Relaxed surfaces of Pb2TmSbO6 (C2/c)

Miller indices refer to the conventional cell with roughly a = 10.2 Å, b = 5.8 Å, c = 10.2 Å, beta = 108.5°. A slab's termination, or an adsorbate's site, needn't be the most stable one. Unless it was free, the lattice is the bulk crystal's, which may come from another functional.

A (111) slab (36 O, 12 Pb, 6 Sb and 6 Tm atoms), relaxed in r2SCAN with the first 20 atoms held:
60
Lattice="5.8448 0 0 0.081 11.6758 0 0 0 26.2639" pbc="T T F"
O 5.849 5.661 11.795
O 2.712 5.859 12.022
O 0.351 8.543 12.077
O 5.649 11.261 12.136
Tm 4.349 1.425 12.203
Sb 1.439 4.336 12.215
Tm 4.373 7.246 12.227
Sb 1.479 10.174 12.215
O 3.153 9.087 12.293
O 2.526 0.129 12.353
O 0.165 2.812 12.407
O 2.873 3.01 12.635
Pb 1.49 1.523 14.105
O 1.297 4.704 14.163
O 1.229 10.182 14.194
Pb 4.566 10.297 14.182
O 4.518 1.077 14.411
Pb 1.329 7.16 14.392
O 4.667 7.274 14.38
Pb 4.325 4.258 14.469
O 2.999 8.55 7.727
O 5.781 8.578 7.926
O 5.812 0.084 8.04
O 2.942 2.708 7.956
O 2.948 0.003 8.06
O 5.692 2.819 8.134
Tm 1.494 10.016 8.062
Sb 4.354 1.358 8.18
Tm 1.491 4.329 8.153
O 3.108 5.774 8.195
Sb 4.369 7.3 8.206
O 5.745 5.843 8.369
Pb 1.501 1.313 9.684
Pb 4.424 4.357 9.833
O 4.21 1.423 10.091
O 4.27 7.588 10.1
O 1.579 4.057 10.221
O 1.683 10.179 10.193
Pb 1.367 7.137 10.344
Pb 4.277 10.086 10.251
O 2.875 2.698 15.858
O 2.648 8.251 16.185
O 5.49 3.148 16.282
Sb 4.411 1.435 16.352
Tm 1.448 4.379 16.367
O 3.4 5.556 16.421
Sb 4.432 7.322 16.374
Tm 1.502 10.272 16.381
O 0.293 6.284 16.476
O 5.436 9.072 16.488
O 3.341 11.498 16.574
O 0.236 0.434 16.743
O 4.026 1.859 18.247
O 4.143 7.557 18.31
O 1.916 3.787 18.376
Pb 4.144 4.208 18.364
Pb 1.829 7.576 18.398
O 2.052 9.77 18.427
Pb 4.309 10.07 18.38
Pb 1.737 1.561 18.531

A (10-1) slab (36 O, 12 Pb, 6 Sb and 6 Tm atoms), relaxed in r2SCAN:
60
Lattice="5.8296 0 0 0 11.7869 0 0 0 27.8631" pbc="T T F"
Pb 4.783 4.375 7.638
Pb 1.045 1.52 7.73
O 1.065 3.742 7.821
O 4.595 2.087 7.976
O 5.6 5.911 9.295
O 2.921 0.164 9.496
O 0.075 0.264 9.574
O 2.952 6.12 9.574
Sb 4.33 1.49 9.84
Tm 1.507 4.546 9.78
Sb 4.395 7.354 9.929
O 0.055 8.658 9.924
Tm 1.497 10.362 9.886
O 3.135 8.855 10.043
O 2.903 2.881 10.165
O 5.693 2.932 10.371
Pb 1.533 1.612 11.737
O 4.212 1.044 11.783
O 4.666 7.014 11.799
Pb 1.327 7.466 11.836
Pb 4.508 4.287 11.903
Pb 4.236 10.309 11.915
O 1.263 4.852 11.982
O 1.646 10.6 11.954
O 0.186 8.811 13.528
O 2.768 2.988 13.558
O 5.771 3.142 13.737
O 2.965 8.982 13.682
Tm 4.346 1.457 13.932
Sb 1.461 4.43 13.917
Tm 4.377 7.35 13.932
Sb 1.461 10.27 13.946
O 5.771 11.559 14.127
O 2.965 5.718 14.181
O 0.186 5.89 14.335
O 2.768 11.713 14.305
O 1.646 4.1 15.91
Pb 4.236 4.391 15.948
O 1.263 9.849 15.881
Pb 1.327 7.234 16.027
Pb 4.508 10.414 15.96
Pb 1.533 1.301 16.126
O 4.212 1.869 16.08
O 4.666 7.687 16.064
O 5.693 11.768 17.492
O 2.903 0.032 17.699
O 3.135 5.845 17.82
O 0.055 6.043 17.94
Sb 4.395 7.347 17.934
Sb 4.33 1.423 18.023
Tm 1.497 4.338 17.977
Tm 1.507 10.154 18.083
O 0.075 2.649 18.289
O 2.952 8.581 18.289
O 2.921 2.75 18.367
O 5.6 8.789 18.568
O 4.595 0.827 19.887
O 1.065 10.958 20.042
Pb 1.045 1.394 20.133
Pb 4.783 10.326 20.225

A (111) slab (36 O, 12 Pb, 6 Sb and 6 Tm atoms), relaxed in r2SCAN:
60
Lattice="5.8448 0 0 0.081 11.6758 0 0 0 27.9818" pbc="T T F"
O 0.974 4.758 7.743
Pb 4.551 4.428 7.826
Pb 1.18 6.925 7.794
O 4.737 6.945 7.875
O 2.916 2.529 9.375
O 5.563 2.909 9.587
Tm 1.538 4.145 9.725
O 3.407 5.479 9.701
Sb 4.446 7.222 9.788
O 2.772 8.322 9.753
Tm 1.555 10.169 9.947
Sb 4.346 1.429 10.013
O 0.36 6.171 9.997
O 5.619 8.848 9.952
O 3.271 11.499 9.979
O 5.821 0.121 10.163
Pb 4.527 10.199 11.624
Pb 1.589 7.215 11.711
O 4.22 7.182 11.769
O 4.23 1.767 11.892
O 1.792 4.413 11.99
Pb 4.282 4.362 12
O 1.701 9.973 12.009
Pb 1.421 1.358 12.208
O 0.109 11.542 13.607
O 0.36 2.777 13.843
O 2.721 0.091 13.869
O 5.716 5.518 13.878
Tm 4.454 7.34 13.918
Sb 1.509 4.393 13.991
Sb 1.55 10.231 13.991
Tm 4.409 1.445 14.064
O 3.147 3.268 14.104
O 2.658 6.008 14.138
O 0.298 8.695 14.113
O 2.99 8.919 14.375
Pb 1.597 7.428 15.774
O 1.227 4.373 15.992
Pb 4.582 4.423 15.982
O 1.399 10.488 15.973
O 4.633 7.018 16.09
O 4.643 1.603 16.213
Pb 1.429 1.57 16.271
Pb 4.417 10.262 16.358
O 3.042 8.664 17.819
O 2.658 2.615 17.985
Sb 4.517 7.356 17.968
O 5.673 8.962 18.003
Tm 1.545 10.292 18.035
O 3.325 11.613 18.03
O 0.247 0.464 18.229
Sb 4.418 1.563 18.194
O 5.456 3.306 18.281
Tm 1.48 4.64 18.256
O 3.3 5.876 18.395
O 0.102 6.256 18.606
O 4.126 1.84 20.107
Pb 1.838 1.861 20.188
O 2.045 4.027 20.238
Pb 4.312 4.357 20.156

A (112) slab (48 O, 16 Pb, 8 Sb and 8 Tm atoms), relaxed in r2SCAN with the first 30 atoms held:
80
Lattice="5.8448 0 0 -2.8565 15.1445 0 0 0 27.8911" pbc="T T F"
Tm 1.435 12.582 11.695
Pb 4.397 6.563 11.935
O -2.586 13.87 11.905
O 1.58 6.05 12.107
O 0.216 14.334 12.262
Sb 1.398 0.257 12.484
O 5.568 1.323 12.707
O -1.641 9.607 12.861
Pb 1.387 9.095 13.034
O 2.526 1.787 13.064
Tm 4.349 3.076 13.274
Pb -1.608 11.907 13.754
O 1.729 12.02 13.774
O 0.165 4.354 13.85
O 0.004 7.261 14.041
O 2.873 4.482 14.124
Sb 1.439 5.872 14.082
O 2.712 7.39 14.314
O -1.709 14.868 14.39
Pb 1.629 14.981 14.41
Tm -1.472 8.668 14.89
Pb 1.49 2.649 15.13
O 0.351 9.956 15.1
O 4.518 2.136 15.303
O 3.153 10.42 15.458
Sb 1.479 11.487 15.68
O -0.195 12.553 15.902
O 1.297 5.693 16.057
Pb 4.325 5.18 16.229
O 2.607 13.018 16.259
O 1.774 12.517 6.994
O -0.236 15.047 7.616
Sb 1.362 14.1 7.847
Pb -0.954 7.814 7.912
O 5.58 0.223 8.1
O 1.146 8.212 8.262
Tm 1.416 1.484 8.554
Pb 1.937 10.405 8.554
O 3.161 2.749 8.786
O -1.564 9.79 8.894
O 0.094 3.171 9.026
Sb 4.324 4.175 9.367
O -0.466 5.869 9.454
O 2.739 5.323 9.561
O 1.157 13.56 9.698
Pb -1.502 13.037 9.921
Tm 1.461 7.022 10.019
O 1.618 0.775 10.55
Pb 4.203 0.805 10.656
O 3.047 8.237 10.794
O 2.854 11.134 10.762
Sb -1.509 9.746 10.897
O -0.081 8.368 10.95
O -0.281 11.339 11.031
O 4.211 3.733 11.244
Pb 1.578 3.83 11.187
Tm -1.466 14.353 16.581
Pb 1.315 7.946 16.903
O -1.232 8.019 16.909
O 2.934 0.68 17.086
O 2.926 3.46 17.082
O 0.09 0.821 17.335
Sb 4.373 2.014 17.276
O -0.266 3.601 17.473
O 1.16 10.834 17.566
Pb -1.306 11.322 17.687
Tm 1.428 4.76 18.138
O -0.914 13.385 18.459
O 3.423 5.855 18.645
O 0.228 6.513 18.621
Sb -1.414 7.572 18.781
O 2.771 8.489 19.082
Pb 1.277 13.556 19.067
Pb 1.699 1.295 19.242
O 4.076 1.957 19.226
Tm 1.378 10.026 19.53
O -0.445 8.986 19.64
O 1.808 3.53 19.826
Pb 3.933 3.966 20.187
O 1.433 11.874 20.337
